Relaxed structures from a DFT study of interstitial Ti in GaN (P63mc)

They can include metastable forms and reference structures, such as a clean host or a free molecule. Learned potentials proposed many of the starting structures, and made any amorphous part.

A periodic cell (Ga150N150Ti, charge +3, net moment 1 μB), relaxed in HSE06:
301
Lattice="15.9242 0 0 -7.9621 13.7908 0 0 0 15.534" pbc="T T T"
Ga 6.365 1.837 -0.001
Ga 9.549 1.825 0.007
Ga 12.739 1.826 0.007
Ga -1.583 4.591 0.018
Ga 7.946 4.593 0.005
Ga 11.142 4.596 0.029
Ga -3.187 7.359 0.029
Ga 0.011 7.362 0.007
Ga 9.545 7.36 0.019
Ga -4.783 10.128 0.005
Ga -1.583 10.124 0.007
Ga -3.186 12.876 -0.001
N 0.003 1.838 1.948
N 3.186 1.838 1.948
N 1.595 4.594 1.948
N 4.777 4.596 1.947
N 3.186 7.358 1.938
N 6.357 7.361 1.936
N 1.595 10.115 1.942
N 4.775 10.114 1.942
N 7.95 10.12 1.936
N -6.37 12.872 1.947
N 0 12.871 1.949
N 3.184 12.867 1.942
N 6.368 12.869 1.938
N 6.369 1.837 1.952
N 9.552 1.833 1.956
N 12.739 1.83 1.959
N -1.586 4.593 1.97
N 7.955 4.588 1.953
N 11.147 4.603 2.005
N -3.19 7.351 2.005
N 0.007 7.359 1.959
N 9.551 7.357 1.992
N -4.773 10.123 1.953
N -1.589 10.118 1.956
N -3.184 12.872 1.952
Ga 1.598 0.917 2.581
Ga 4.776 0.919 2.584
Ga 7.955 0.914 2.585
Ga 11.139 0.905 2.575
Ga 14.343 0.907 2.57
Ga 0.016 3.668 2.584
Ga 3.189 3.673 2.581
Ga 6.359 3.67 2.586
Ga 9.535 3.663 2.577
Ga 12.755 3.66 2.574
Ga -1.57 6.431 2.574
Ga 1.609 6.431 2.57
Ga 4.771 6.434 2.574
Ga 7.926 6.425 2.552
Ga 11.136 6.441 2.598
Ga -3.182 9.217 2.577
Ga 0.008 9.207 2.575
Ga 3.186 9.195 2.575
Ga 6.363 9.197 2.576
Ga 9.545 9.23 2.552
Ga 4.777 11.95 2.575
Ga -4.777 11.965 2.586
Ga -1.591 11.96 2.585
Ga 1.592 11.952 2.577
Ga 7.96 11.957 2.574
N 1.598 0.918 4.536
N 4.779 0.918 4.538
N 7.959 0.916 4.541
N 11.136 0.907 4.53
N 14.351 0.904 4.523
N 12.765 3.647 4.549
N 0.009 3.672 4.546
N 3.189 3.673 4.536
N 6.37 3.673 4.541
N 9.544 3.662 4.544
N -1.553 6.428 4.549
N 1.615 6.426 4.523
N 4.769 6.429 4.528
N 7.907 6.415 4.501
N -3.178 9.21 4.544
N 0.005 9.208 4.53
N 3.186 9.193 4.531
N 6.37 9.193 4.533
N 9.544 9.251 4.501
N -4.773 11.954 4.541
N -1.592 11.956 4.541
N 1.591 11.953 4.532
N 4.778 11.951 4.531
N 7.964 11.962 4.528
N 11.129 6.446 4.709
Ga 9.391 7.449 5.038
Ga 12.749 1.771 5.118
Ga 11.155 4.494 5.098
Ga -3.092 7.399 5.098
Ga 0.063 7.379 5.118
Ga 0.011 1.827 5.167
Ga 3.19 1.836 5.17
Ga 6.366 1.834 5.174
Ga 9.545 1.814 5.175
Ga -1.569 4.583 5.154
Ga 1.608 4.593 5.167
Ga 4.777 4.594 5.17
Ga 7.948 4.59 5.172
Ga 3.196 7.358 5.164
Ga 6.334 7.358 5.169
Ga -4.779 10.128 5.172
Ga -1.576 10.133 5.175
Ga 1.605 10.122 5.165
Ga 4.776 10.114 5.166
Ga 7.941 10.142 5.169
Ga -6.368 12.873 5.17
Ga -3.183 12.876 5.174
Ga 0.002 12.87 5.172
Ga 3.183 12.856 5.165
Ga 6.372 12.859 5.164
Ga 11.002 6.519 6.891
N 9.421 7.432 7.02
N 12.747 1.719 7.08
N -0.002 1.837 7.126
N 3.187 1.837 7.124
N 6.373 1.839 7.128
N 9.565 1.847 7.134
N -1.61 4.607 7.15
N 1.593 4.599 7.126
N 4.784 4.596 7.125
N 7.985 4.6 7.13
N 0.107 7.407 7.08
N 3.208 7.36 7.119
N 6.361 7.354 7.123
N -4.769 10.091 7.13
N -1.595 10.099 7.134
N 1.606 10.123 7.121
N 4.781 10.111 7.12
N 7.958 10.121 7.123
N 6.377 12.848 7.119
N -6.366 12.865 7.125
N -3.184 12.868 7.128
N 0.002 12.87 7.126
N 3.183 12.855 7.121
N 11.209 4.596 7.161
N -3.153 7.301 7.161
Ga 12.798 3.467 7.639
Ga -1.382 6.49 7.639
Ga 1.605 0.913 7.76
Ga 4.779 0.918 7.763
Ga 7.956 0.916 7.763
Ga 11.121 0.875 7.764
Ga 14.369 0.865 7.761
Ga 0.03 3.66 7.772
Ga 3.196 3.67 7.76
Ga 6.369 3.672 7.763
Ga 9.547 3.67 7.79
Ga 1.658 6.43 7.761
Ga 4.783 6.432 7.765
Ga 7.927 6.431 7.767
Ga -3.182 9.203 7.79
Ga 0.025 9.238 7.764
Ga 3.194 9.197 7.759
Ga 6.367 9.195 7.759
Ga 9.541 9.226 7.767
Ga 4.779 11.942 7.759
Ga 7.968 11.948 7.765
Ga -4.773 11.954 7.763
Ga -1.593 11.959 7.763
Ga 1.592 11.952 7.764
Ti 12.427 5.697 8.731
N 1.59 0.921 9.711
N 4.774 0.921 9.714
N 7.953 0.915 9.714
N 11.143 0.93 9.714
N 14.324 0.936 9.709
N 0.004 3.675 9.719
N 3.182 3.678 9.711
N 6.364 3.678 9.714
N 9.525 3.66 9.737
N 12.714 3.759 9.657
N -1.676 6.417 9.657
N 1.574 6.433 9.709
N 4.774 6.435 9.716
N 7.974 6.433 9.715
N -3.185 9.227 9.737
N -0.012 9.191 9.714
N 3.181 9.193 9.71
N 6.372 9.192 9.712
N 9.562 9.184 9.715
N -4.781 11.956 9.714
N -1.594 11.961 9.714
N 1.59 11.953 9.716
N 4.776 11.955 9.71
N 7.961 11.954 9.716
N 11.181 6.416 9.859
Ga 4.776 10.113 10.349
Ga 0.009 1.826 10.361
Ga 3.185 1.838 10.354
Ga 6.361 1.837 10.356
Ga 9.53 1.808 10.37
Ga 12.733 1.822 10.354
Ga -1.536 4.564 10.416
Ga 1.608 4.595 10.361
Ga 4.772 4.596 10.354
Ga 7.929 4.597 10.374
Ga 0.011 7.369 10.354
Ga 3.186 7.36 10.354
Ga 6.362 7.359 10.357
Ga 9.523 7.373 10.384
Ga -4.794 10.141 10.374
Ga -1.578 10.149 10.37
Ga 1.599 10.116 10.356
Ga 7.954 10.117 10.357
Ga -6.372 12.876 10.354
Ga -3.188 12.879 10.356
Ga -0.001 12.872 10.356
Ga 3.185 12.864 10.356
Ga 6.365 12.868 10.354
Ga 11.032 4.484 10.529
Ga -3.144 7.51 10.529
N -0.004 1.842 12.305
N 3.181 1.84 12.303
N 6.367 1.84 12.305
N 9.55 1.84 12.316
N 12.736 1.857 12.294
N -1.6 4.601 12.331
N 1.588 4.598 12.305
N 4.773 4.597 12.302
N 7.961 4.598 12.321
N -0.018 7.349 12.294
N 3.178 7.355 12.3
N 6.37 7.354 12.305
N 9.554 7.355 12.326
N -4.779 10.113 12.321
N -1.596 10.116 12.316
N 1.588 10.112 12.302
N 4.775 10.114 12.297
N 7.963 10.113 12.305
N -6.372 12.874 12.302
N -3.187 12.872 12.305
N -0.002 12.872 12.304
N 3.184 12.876 12.302
N 6.366 12.877 12.3
N 11.136 4.582 12.402
N -3.178 7.372 12.402
Ga 1.594 0.919 12.944
Ga 4.773 0.921 12.943
Ga 7.951 0.914 12.949
Ga 11.142 0.916 12.947
Ga 14.333 0.918 12.942
Ga 3.186 3.675 12.944
Ga 6.357 3.674 12.947
Ga 1.594 6.435 12.942
Ga 4.772 6.434 12.938
Ga 0 9.199 12.947
Ga 3.185 9.196 12.939
Ga 6.365 9.196 12.937
Ga -4.781 11.964 12.947
Ga -1.593 11.963 12.949
Ga 1.59 11.953 12.941
Ga 4.775 11.951 12.939
Ga 7.961 11.956 12.938
Ga 0.014 3.669 12.96
Ga 9.518 3.656 13.003
Ga 12.747 3.665 12.997
Ga -1.578 6.434 12.997
Ga 7.951 6.437 12.962
Ga 11.13 6.445 12.995
Ga -3.185 9.236 13.003
Ga 9.548 9.202 12.962
N 1.591 0.921 14.892
N 4.775 0.92 14.894
N 7.959 0.919 14.897
N 11.147 0.921 14.895
N 14.328 0.923 14.891
N -0.001 3.678 14.902
N 3.182 3.677 14.892
N 6.365 3.676 14.896
N 9.551 3.675 14.936
N 12.739 3.678 14.934
N -1.594 6.435 14.934
N 1.587 6.436 14.891
N 4.773 6.434 14.887
N 7.962 6.436 14.912
N 11.144 6.437 14.939
N -3.185 9.198 14.936
N -0.002 9.192 14.895
N 3.183 9.195 14.887
N 6.365 9.196 14.885
N 9.553 9.193 14.912
N -4.778 11.956 14.896
N -1.594 11.954 14.897
N 1.59 11.953 14.89
N 4.776 11.952 14.887
N 7.961 11.956 14.887
Ga 0.002 1.834 15.53
Ga 3.184 1.839 15.53
Ga 1.597 4.597 15.53
Ga 4.773 4.597 15.528
Ga 3.186 7.358 15.521
Ga 6.357 7.362 15.52
Ga 1.596 10.116 15.524
Ga 4.774 10.115 15.524
Ga 7.95 10.121 15.52
Ga -6.372 12.874 15.528
Ga 0 12.871 15.531
Ga 3.184 12.866 15.524
Ga 6.367 12.869 15.521

A periodic cell (Ga150N150Ti, charge +2, net moment 2 μB), relaxed in HSE06:
301
Lattice="15.9242 0 0 -7.9621 13.7908 0 0 0 15.534" pbc="T T T"
Ga 0.003 1.834 0.003
Ga 3.186 1.838 -0.001
Ga 6.367 1.838 -0.001
Ga 9.55 1.834 0.003
Ga 12.739 1.834 0.008
Ga -1.591 4.596 0.016
Ga 1.598 4.596 0.003
Ga 7.955 4.596 0.003
Ga 11.143 4.596 0.016
Ga -3.186 7.358 0.016
Ga 0.004 7.358 0.008
Ga 9.549 7.358 0.008
Ga -4.78 10.119 0.003
Ga -1.591 10.119 0.003
Ga -3.186 12.874 -0.001
N 4.776 4.596 1.95
N 3.188 7.357 1.943
N 6.365 7.357 1.943
N 1.595 10.115 1.943
N 4.776 10.113 1.945
N 7.958 10.116 1.943
N -6.37 12.872 1.95
N -0.002 12.872 1.95
N 3.184 12.867 1.943
N 6.369 12.867 1.943
N 0.003 1.84 1.954
N 3.185 1.838 1.952
N 6.368 1.838 1.952
N 9.55 1.84 1.954
N 12.739 1.837 1.963
N -1.594 4.598 1.973
N 1.593 4.593 1.954
N 7.96 4.593 1.954
N 11.147 4.598 1.973
N -3.186 7.354 1.973
N 0.001 7.356 1.963
N 9.552 7.356 1.963
N -4.775 10.116 1.954
N -1.596 10.116 1.954
N -3.186 12.873 1.952
Ga 1.596 0.918 2.585
Ga 4.776 0.92 2.585
Ga 7.957 0.918 2.585
Ga 11.137 0.91 2.571
Ga 14.34 0.91 2.571
Ga 0.005 3.674 2.589
Ga 3.188 3.675 2.585
Ga 6.365 3.675 2.585
Ga 9.548 3.674 2.589
Ga 12.738 3.673 2.593
Ga -1.589 6.438 2.593
Ga 1.605 6.433 2.571
Ga 4.776 6.435 2.577
Ga 7.948 6.432 2.571
Ga 11.142 6.438 2.593
Ga -3.186 9.201 2.589
Ga 0.003 9.207 2.571
Ga 3.186 9.195 2.577
Ga 6.367 9.195 2.577
Ga 9.55 9.207 2.571
Ga -4.777 11.957 2.585
Ga -1.594 11.957 2.585
Ga 1.591 11.953 2.577
Ga 4.776 11.95 2.577
Ga 7.962 11.953 2.577
N 1.593 0.92 4.54
N 4.776 0.92 4.539
N 7.959 0.92 4.54
N 11.131 0.906 4.523
N 14.346 0.906 4.523
N 3.185 3.676 4.54
N 6.368 3.676 4.54
N 1.611 6.429 4.523
N 4.776 6.432 4.531
N 7.941 6.429 4.523
N 0.003 9.214 4.524
N 3.185 9.194 4.533
N 6.368 9.194 4.533
N 9.549 9.214 4.523
N -4.777 11.954 4.54
N -1.595 11.954 4.54
N 1.588 11.954 4.531
N 4.776 11.951 4.533
N 7.964 11.954 4.531
N -0.002 3.678 4.553
N 9.554 3.678 4.553
N 12.738 3.665 4.572
N -1.582 6.442 4.572
N 11.135 6.442 4.572
N -3.186 9.193 4.553
Ga 12.738 1.782 5.104
Ga 0.048 7.384 5.104
Ga 9.505 7.384 5.103
Ga 0.004 1.832 5.17
Ga 3.187 1.837 5.172
Ga 6.366 1.837 5.172
Ga 9.549 1.832 5.17
Ga -1.586 4.593 5.165
Ga 1.6 4.597 5.17
Ga 4.776 4.597 5.17
Ga 7.953 4.597 5.17
Ga 11.139 4.593 5.165
Ga -3.186 7.364 5.165
Ga 3.197 7.359 5.164
Ga 6.356 7.359 5.164
Ga -4.782 10.121 5.17
Ga -1.589 10.121 5.17
Ga 1.601 10.123 5.164
Ga 4.776 10.113 5.166
Ga 7.952 10.123 5.164
Ga -6.37 12.872 5.17
Ga -3.186 12.875 5.172
Ga -0.001 12.872 5.17
Ga 3.18 12.859 5.164
Ga 6.372 12.859 5.164
N 12.738 1.681 7.067
N -0.006 1.84 7.13
N 3.184 1.839 7.127
N 6.369 1.839 7.127
N 9.559 1.839 7.13
N 1.588 4.601 7.13
N 4.776 4.598 7.126
N 7.964 4.601 7.13
N 0.136 7.434 7.067
N 3.207 7.363 7.119
N 6.346 7.363 7.119
N 9.417 7.434 7.067
N -4.78 10.108 7.13
N -1.591 10.108 7.13
N 1.61 10.13 7.119
N 4.776 10.113 7.121
N 7.943 10.13 7.119
N 3.179 12.848 7.119
N 6.374 12.848 7.119
N -6.371 12.871 7.126
N -3.186 12.872 7.127
N 0 12.871 7.126
N -1.615 4.609 7.167
N 11.167 4.609 7.167
N -3.186 7.331 7.167
Ga 12.738 3.422 7.606
Ga -1.371 6.564 7.607
Ga 10.924 6.564 7.606
Ga 1.6 0.917 7.762
Ga 4.776 0.92 7.764
Ga 7.953 0.917 7.762
Ga 11.109 0.862 7.767
Ga 14.368 0.862 7.767
Ga 0.017 3.668 7.776
Ga 3.191 3.672 7.762
Ga 6.362 3.672 7.762
Ga 9.536 3.667 7.776
Ga 1.66 6.432 7.767
Ga 4.776 6.434 7.764
Ga 7.893 6.432 7.767
Ga -3.186 9.214 7.776
Ga 3.192 9.199 7.76
Ga 6.36 9.199 7.76
Ga 0.03 9.255 7.767
Ga 9.523 9.255 7.767
Ga 4.776 11.942 7.76
Ga -4.776 11.961 7.762
Ga -1.595 11.961 7.762
Ga 1.59 11.953 7.764
Ga 7.963 11.953 7.764
Ti -3.186 5.517 8.646
N 1.596 0.916 9.714
N 4.776 0.92 9.715
N 7.957 0.916 9.714
N 11.145 0.921 9.715
N 14.332 0.921 9.715
N 0.027 3.662 9.725
N 3.189 3.676 9.714
N 6.364 3.676 9.714
N 9.526 3.662 9.725
N 12.739 3.682 9.711
N -1.597 6.434 9.711
N 1.591 6.434 9.715
N 4.776 6.435 9.717
N 7.962 6.434 9.715
N 11.15 6.434 9.711
N -3.186 9.226 9.725
N -0.002 9.195 9.715
N 3.183 9.194 9.713
N 6.369 9.194 9.713
N 9.555 9.195 9.715
N -4.779 11.958 9.714
N -1.593 11.958 9.714
N 1.591 11.953 9.717
N 4.776 11.953 9.713
N 7.962 11.953 9.717
Ga 0.013 1.817 10.365
Ga 3.188 1.837 10.356
Ga 6.365 1.837 10.356
Ga 9.54 1.817 10.365
Ga 12.739 1.814 10.366
Ga -1.499 4.543 10.443
Ga 11.051 4.542 10.443
Ga 1.618 4.596 10.365
Ga 4.776 4.596 10.356
Ga 7.935 4.596 10.365
Ga 0.021 7.368 10.366
Ga 3.191 7.36 10.359
Ga 6.362 7.36 10.359
Ga 9.532 7.368 10.366
Ga -3.186 7.465 10.443
Ga -4.79 10.137 10.365
Ga -1.581 10.137 10.365
Ga 1.599 10.117 10.359
Ga 4.776 10.113 10.352
Ga 7.954 10.117 10.359
Ga -6.37 12.872 10.356
Ga -3.186 12.876 10.356
Ga -0.001 12.872 10.356
Ga 3.185 12.863 10.359
Ga 6.368 12.863 10.359
N -0.001 1.838 12.312
N 3.184 1.839 12.306
N 6.369 1.839 12.306
N 9.554 1.838 12.312
N 12.739 1.843 12.307
N -1.587 4.594 12.347
N 1.592 4.597 12.312
N 4.776 4.597 12.305
N 7.961 4.597 12.312
N 11.14 4.594 12.347
N -3.186 7.362 12.347
N -0.004 7.353 12.307
N 3.183 7.355 12.306
N 6.37 7.355 12.306
N 9.557 7.353 12.307
N -4.779 10.114 12.312
N -1.593 10.114 12.312
N 1.591 10.112 12.306
N 4.776 10.113 12.301
N 7.962 10.112 12.306
N -6.37 12.872 12.305
N -3.186 12.871 12.306
N -0.001 12.872 12.305
N 3.184 12.873 12.306
N 6.368 12.873 12.306
Ga 1.597 0.916 12.948
Ga 4.776 0.92 12.945
Ga 7.956 0.916 12.948
Ga 3.189 3.675 12.948
Ga 6.363 3.675 12.948
Ga 4.776 6.434 12.943
Ga 3.186 9.195 12.942
Ga 6.367 9.195 12.942
Ga 4.776 11.95 12.942
Ga -4.778 11.958 12.948
Ga -1.593 11.958 12.948
Ga 1.59 11.953 12.943
Ga 7.963 11.953 12.943
Ga 11.143 0.916 12.951
Ga 14.334 0.916 12.951
Ga 0.019 3.666 12.973
Ga 9.533 3.666 12.973
Ga 12.739 3.667 12.974
Ga -1.584 6.441 12.974
Ga 1.596 6.436 12.951
Ga 7.957 6.436 12.951
Ga 11.137 6.441 12.974
Ga -3.186 9.217 12.973
Ga 0.001 9.198 12.951
Ga 9.552 9.198 12.951
N 1.592 0.92 14.897
N 4.776 0.92 14.896
N 7.96 0.92 14.897
N 11.147 0.921 14.9
N 14.33 0.921 14.9
N 0 3.677 14.913
N 3.184 3.677 14.897
N 6.368 3.677 14.897
N 9.553 3.677 14.913
N 12.739 3.678 14.916
N -1.594 6.436 14.916
N 1.59 6.435 14.9
N 4.776 6.434 14.892
N 7.963 6.436 14.9
N 11.147 6.436 14.916
N -3.186 9.195 14.913
N -0.002 9.193 14.9
N 3.185 9.194 14.891
N 6.368 9.194 14.891
N 9.555 9.193 14.9
N -4.778 11.953 14.897
N -1.594 11.953 14.897
N 1.59 11.953 14.892
N 4.776 11.951 14.891
N 7.963 11.953 14.892
Ga 4.776 4.597 15.531
Ga 3.188 7.357 15.526
Ga 6.365 7.357 15.526
Ga 1.595 10.115 15.526
Ga 4.776 10.113 15.527
Ga 7.958 10.115 15.526
Ga -6.37 12.872 15.531
Ga -0.001 12.872 15.531
Ga 3.184 12.867 15.526
Ga 6.369 12.867 15.526

A periodic cell (Ga150N150Ti, charge +3, net moment 1 μB), relaxed in DD-r2SCAN (18.4% exact exchange):
301
Lattice="15.8551 0 0 -7.9275 13.7309 0 0 0 15.4707" pbc="T T T"
Ga 0.002 1.827 -0.001
Ga 3.17 1.831 -0.001
Ga 6.337 1.829 0.002
Ga 9.508 1.817 0.01
Ga 12.683 1.818 0.011
Ga -1.576 4.571 0.023
Ga 1.59 4.577 -0.001
Ga 7.911 4.574 0.009
Ga 11.093 4.576 0.034
Ga -3.173 7.328 0.034
Ga 0.011 7.33 0.011
Ga 9.503 7.329 0.024
Ga -4.762 10.085 0.009
Ga -1.577 10.081 0.01
Ga -3.172 12.82 0.002
Ga -0.001 12.816 0.001
N 0.003 1.83 1.943
N 3.172 1.83 1.943
N 6.341 1.829 1.946
N 1.587 4.575 1.943
N 4.756 4.577 1.942
N 7.92 4.568 1.948
N 3.172 7.326 1.933
N 6.329 7.33 1.931
N -4.753 10.079 1.948
N 1.588 10.072 1.937
N 4.754 10.07 1.938
N 7.915 10.077 1.931
N -6.342 12.816 1.942
N -3.17 12.817 1.946
N 0 12.815 1.944
N 3.17 12.812 1.937
N 6.34 12.813 1.933
N 9.511 1.825 1.951
N 12.683 1.822 1.955
N -1.579 4.573 1.966
N 11.099 4.583 2.002
N -3.176 7.319 2.002
N 0.007 7.328 1.955
N 9.509 7.325 1.989
N -1.582 10.074 1.951
Ga 7.891 6.397 2.545
Ga 9.504 9.191 2.545
Ga 1.591 0.914 2.574
Ga 4.755 0.916 2.576
Ga 7.92 0.91 2.578
Ga 11.091 0.901 2.569
Ga 14.281 0.903 2.563
Ga 9.493 3.646 2.57
Ga 12.7 3.644 2.568
Ga 0.016 3.652 2.578
Ga 3.175 3.658 2.574
Ga 6.331 3.654 2.579
Ga -1.563 6.403 2.568
Ga 1.602 6.404 2.563
Ga 4.75 6.407 2.567
Ga 11.088 6.414 2.593
Ga -3.168 9.179 2.57
Ga 0.008 9.167 2.569
Ga 3.172 9.155 2.568
Ga 6.335 9.157 2.569
Ga -4.756 11.913 2.579
Ga -1.585 11.909 2.578
Ga 1.585 11.9 2.57
Ga 4.756 11.898 2.568
Ga 7.925 11.906 2.567
N 1.591 0.914 4.521
N 4.758 0.915 4.522
N 7.923 0.912 4.526
N 11.088 0.904 4.515
N 14.289 0.9 4.508
N 9.501 3.646 4.528
N 12.711 3.631 4.534
N 0.009 3.656 4.531
N 3.175 3.657 4.521
N 6.341 3.657 4.526
N -1.545 6.4 4.534
N 1.608 6.398 4.508
N 4.748 6.401 4.513
N 7.872 6.387 4.485
N -3.164 9.172 4.528
N 0.004 9.169 4.515
N 3.172 9.153 4.516
N 6.343 9.153 4.518
N 9.503 9.212 4.485
N -4.753 11.903 4.526
N -1.585 11.905 4.526
N 1.584 11.901 4.516
N 4.757 11.899 4.516
N 7.929 11.91 4.513
N 11.081 6.418 4.694
Ga 9.347 7.419 5.021
Ga 0.011 1.819 5.149
Ga 12.694 1.763 5.101
Ga 11.106 4.471 5.079
Ga -1.562 4.563 5.138
Ga 1.601 4.573 5.149
Ga 0.063 7.348 5.101
Ga 3.182 7.326 5.146
Ga -3.076 7.369 5.079
Ga 1.598 10.078 5.148
Ga 4.755 10.07 5.148
Ga 3.169 12.8 5.148
Ga 6.345 12.804 5.146
Ga 3.175 1.828 5.152
Ga 6.338 1.826 5.156
Ga 9.503 1.806 5.158
Ga 4.755 4.574 5.152
Ga 7.912 4.57 5.155
Ga 6.305 7.326 5.152
Ga -4.758 10.086 5.155
Ga -1.57 10.09 5.158
Ga 7.906 10.099 5.152
Ga -6.341 12.817 5.152
Ga -3.17 12.821 5.156
Ga 0.002 12.814 5.154
Ga 10.956 6.49 6.851
N 9.381 7.399 6.995
N 12.692 1.711 7.055
N -0.002 1.829 7.1
N 3.173 1.829 7.098
N 6.345 1.831 7.102
N 9.523 1.839 7.108
N -1.605 4.588 7.125
N 1.585 4.579 7.1
N 4.763 4.576 7.099
N 7.95 4.58 7.104
N 11.159 4.574 7.13
N -3.139 7.272 7.13
N 3.195 7.328 7.093
N 6.334 7.322 7.097
N 0.107 7.376 7.055
N -4.748 10.048 7.104
N -1.588 10.056 7.108
N 1.599 10.079 7.095
N 4.76 10.067 7.094
N 7.924 10.077 7.097
N -6.339 12.81 7.099
N -3.17 12.812 7.102
N 0.002 12.814 7.1
N 3.169 12.799 7.095
N 6.349 12.792 7.093
Ga 12.741 3.451 7.614
Ga -1.375 6.463 7.614
Ga 1.597 0.909 7.732
Ga 4.757 0.915 7.735
Ga 7.921 0.912 7.735
Ga 11.073 0.871 7.736
Ga 14.306 0.861 7.733
Ga 0.029 3.645 7.743
Ga 3.182 3.654 7.732
Ga 6.342 3.657 7.735
Ga 1.651 6.403 7.733
Ga 4.762 6.404 7.737
Ga 7.894 6.403 7.74
Ga 0.025 9.198 7.736
Ga 3.18 9.158 7.731
Ga 6.34 9.155 7.731
Ga 9.5 9.185 7.74
Ga -4.753 11.903 7.735
Ga -1.586 11.907 7.735
Ga 1.585 11.9 7.736
Ga 4.758 11.89 7.731
Ga 7.933 11.896 7.737
Ga 9.505 3.654 7.761
Ga -3.169 9.164 7.761
Ti 12.367 5.675 8.692
N 12.657 3.74 9.623
N -1.668 6.392 9.623
N 1.583 0.917 9.675
N 4.753 0.917 9.677
N 7.919 0.912 9.677
N 11.095 0.926 9.677
N 14.262 0.932 9.673
N 9.484 3.645 9.701
N 0.003 3.659 9.683
N 3.168 3.662 9.675
N 6.337 3.662 9.678
N 1.567 6.406 9.673
N 4.753 6.407 9.68
N 7.939 6.405 9.68
N 9.521 9.145 9.68
N -3.172 9.186 9.701
N -0.012 9.151 9.677
N 3.167 9.153 9.674
N 6.344 9.153 9.676
N -4.76 11.904 9.678
N -1.587 11.909 9.677
N 1.583 11.901 9.679
N 4.755 11.903 9.674
N 7.926 11.903 9.68
N 11.132 6.388 9.832
Ga 0.009 1.818 10.322
Ga 3.171 1.831 10.315
Ga 6.333 1.829 10.317
Ga 9.489 1.8 10.331
Ga 12.677 1.815 10.316
Ga 1.6 4.575 10.322
Ga 4.751 4.577 10.315
Ga 7.895 4.577 10.336
Ga 0.01 7.337 10.316
Ga 3.171 7.328 10.316
Ga 6.334 7.328 10.318
Ga 9.481 7.341 10.346
Ga -4.773 10.097 10.336
Ga -1.571 10.105 10.331
Ga 1.592 10.072 10.317
Ga 4.755 10.07 10.31
Ga 7.92 10.073 10.318
Ga -6.345 12.82 10.315
Ga -3.175 12.823 10.317
Ga -0.002 12.816 10.317
Ga 3.171 12.808 10.317
Ga 6.337 12.812 10.316
Ga -1.53 4.545 10.377
Ga 10.984 4.465 10.492
Ga -3.131 7.478 10.492
N 12.68 1.85 12.247
N -0.019 7.317 12.247
N 4.754 10.071 12.25
N -0.004 1.834 12.258
N 3.167 1.833 12.256
N 6.34 1.832 12.258
N 9.508 1.832 12.269
N -1.594 4.581 12.284
N 1.58 4.578 12.258
N 4.752 4.577 12.255
N 7.926 4.578 12.274
N 3.164 7.324 12.253
N 6.342 7.322 12.258
N 9.512 7.323 12.28
N -4.758 10.069 12.274
N -1.589 10.072 12.269
N 1.58 10.068 12.255
N 7.929 10.069 12.258
N -6.345 12.819 12.255
N -3.173 12.817 12.258
N -0.002 12.816 12.257
N 3.17 12.82 12.255
N 6.338 12.821 12.253
N 11.087 4.562 12.357
N -3.164 7.34 12.357
Ga 1.587 0.916 12.894
Ga 4.752 0.918 12.894
Ga 7.917 0.91 12.9
Ga 11.094 0.913 12.898
Ga 14.27 0.914 12.893
Ga 12.692 3.649 12.95
Ga 0.013 3.654 12.911
Ga 3.171 3.66 12.894
Ga 6.329 3.658 12.898
Ga -1.571 6.407 12.95
Ga 1.586 6.408 12.893
Ga 4.751 6.407 12.889
Ga 7.917 6.409 12.913
Ga 11.081 6.417 12.948
Ga 0 9.159 12.898
Ga 3.171 9.156 12.889
Ga 6.337 9.157 12.888
Ga 9.506 9.162 12.913
Ga -4.761 11.913 12.898
Ga -1.587 11.912 12.9
Ga 1.583 11.901 12.892
Ga 4.754 11.899 12.889
Ga 7.926 11.905 12.889
Ga 9.476 3.64 12.954
Ga -3.171 9.196 12.954
N 1.584 0.917 14.835
N 4.754 0.916 14.836
N 7.924 0.916 14.84
N 11.098 0.917 14.838
N 14.266 0.919 14.833
N -0.002 3.662 14.845
N 3.168 3.662 14.835
N 6.337 3.66 14.838
N 1.58 6.409 14.833
N 4.752 6.406 14.829
N -0.002 9.153 14.838
N 3.169 9.155 14.829
N 6.338 9.156 14.828
N -4.758 11.905 14.838
N -1.588 11.903 14.84
N 1.583 11.901 14.833
N 4.755 11.901 14.829
N 7.927 11.904 14.829
N 9.509 3.659 14.88
N 12.683 3.663 14.878
N -1.587 6.408 14.878
N 7.927 6.409 14.855
N 11.096 6.409 14.883
N -3.171 9.158 14.88
N 9.512 9.153 14.855
Ga 4.752 4.577 15.468
Ga 3.172 7.326 15.461
Ga 6.329 7.33 15.461
Ga 1.589 10.072 15.464
Ga 4.753 10.071 15.464
Ga 7.915 10.077 15.461
Ga -6.345 12.819 15.468
Ga 3.17 12.81 15.464
Ga 6.339 12.813 15.461
